Relaxed surfaces of SrBa4As4 (Cmce)

Miller indices refer to the conventional cell with roughly a = 16.6 Å, b = 8.4 Å, c = 8.4 Å. A slab's termination, or an adsorbate's site, needn't be the most stable one. Unless it was free, the lattice is the bulk crystal's, which may come from another functional.

A (001) slab with N added as an adsorbate (8 As, 8 Ba, 1 N and 2 Sr atoms, net moment 1 μB), relaxed in RPBE with the first 9 atoms held:
19
Lattice="8.6651 0 0 -4.3326 8.5111 0 0 0 23.0109" pbc="T T F"
Ba -1.329 2.679 6.796
Ba 3.003 5.832 6.796
As 0.709 0 7.331
As 4.441 3.216 8.006
As 0.109 5.295 8.006
Sr 4.181 0 8.114
As 7.555 0 9.133
Ba 1.496 2.438 9.495
Ba -2.837 6.073 9.495
Ba 5.849 2.259 11.09
Ba 1.515 6.253 11.09
As 3.067 0 11.382
Sr 8.624 -0.001 12.457
As 0.093 3.302 12.495
As 4.425 5.21 12.495
N 6.253 0.005 12.668
As 0.295 8.507 13.399
Ba 2.843 2.906 13.828
Ba -1.49 5.604 13.83

A (001) slab with N added as an adsorbate (8 As, 8 Ba, 1 N and 2 Sr atoms, net moment 1 μB), relaxed in RPBE with the first 9 atoms held:
19
Lattice="8.6651 0 0 -4.3326 8.5111 0 0 0 23.0109" pbc="T T F"
Ba -1.329 2.679 6.796
Ba 3.003 5.832 6.796
As 0.709 0 7.331
As 4.441 3.216 8.006
As 0.109 5.295 8.006
Sr 4.181 0 8.114
As 7.555 0 9.133
Ba 1.496 2.438 9.495
Ba -2.837 6.073 9.495
As 3.271 0.026 11.016
Ba 5.639 2.311 11.101
Ba 1.489 6.285 11.27
As 4.594 5.282 12.514
Sr -3.641 8.334 12.603
As -0.149 2.804 12.75
N 0.763 4.426 13.013
As 4.022 0.077 13.416
Ba 2.763 3.209 14.046
Ba -1.294 5.436 14.127

A (001) slab with N added as an adsorbate (8 As, 8 Ba, 1 N and 2 Sr atoms, net moment 1 μB), relaxed in RPBE with the first 9 atoms held:
19
Lattice="8.6651 0 0 -4.3326 8.5111 0 0 0 23.0109" pbc="T T F"
Ba -1.329 2.679 6.796
Ba 3.003 5.832 6.796
As 0.709 0 7.331
As 4.441 3.216 8.006
As 0.109 5.295 8.006
Sr 4.181 0 8.114
As 7.555 0 9.133
Ba 1.496 2.438 9.495
Ba -2.837 6.073 9.495
Ba 5.952 2.349 11.02
Ba 1.388 6.088 10.99
As 3.285 0.012 11.341
As 0.178 3.221 12.489
As 4.393 5.275 12.527
Sr 4.163 8.42 12.595
As 5.065 -0.001 13.189
Ba 2.976 2.479 13.751
N 4.978 6.453 13.84
Ba -1.286 5.862 13.922

A (001) slab (8 As, 8 Ba and 2 Sr atoms), relaxed in RPBE with the first 9 atoms held:
18
Lattice="8.6651 0 0 -4.3326 8.5111 0 0 0 23.0109" pbc="T T F"
Ba -1.329 2.679 6.796
Ba 3.003 5.832 6.796
As 0.709 0 7.331
As 4.441 3.216 8.006
As 0.109 5.295 8.006
Sr 4.181 0 8.114
As 7.555 0 9.133
Ba 1.496 2.438 9.495
Ba -2.837 6.073 9.495
Ba 5.821 2.439 11.016
Ba 1.489 6.072 11.016
As 3.217 0 11.373
Sr 8.49 0 12.402
As 0.104 3.217 12.503
As 4.437 5.294 12.503
As 5.026 0 13.186
Ba 2.993 2.68 13.712
Ba -1.339 5.83 13.713
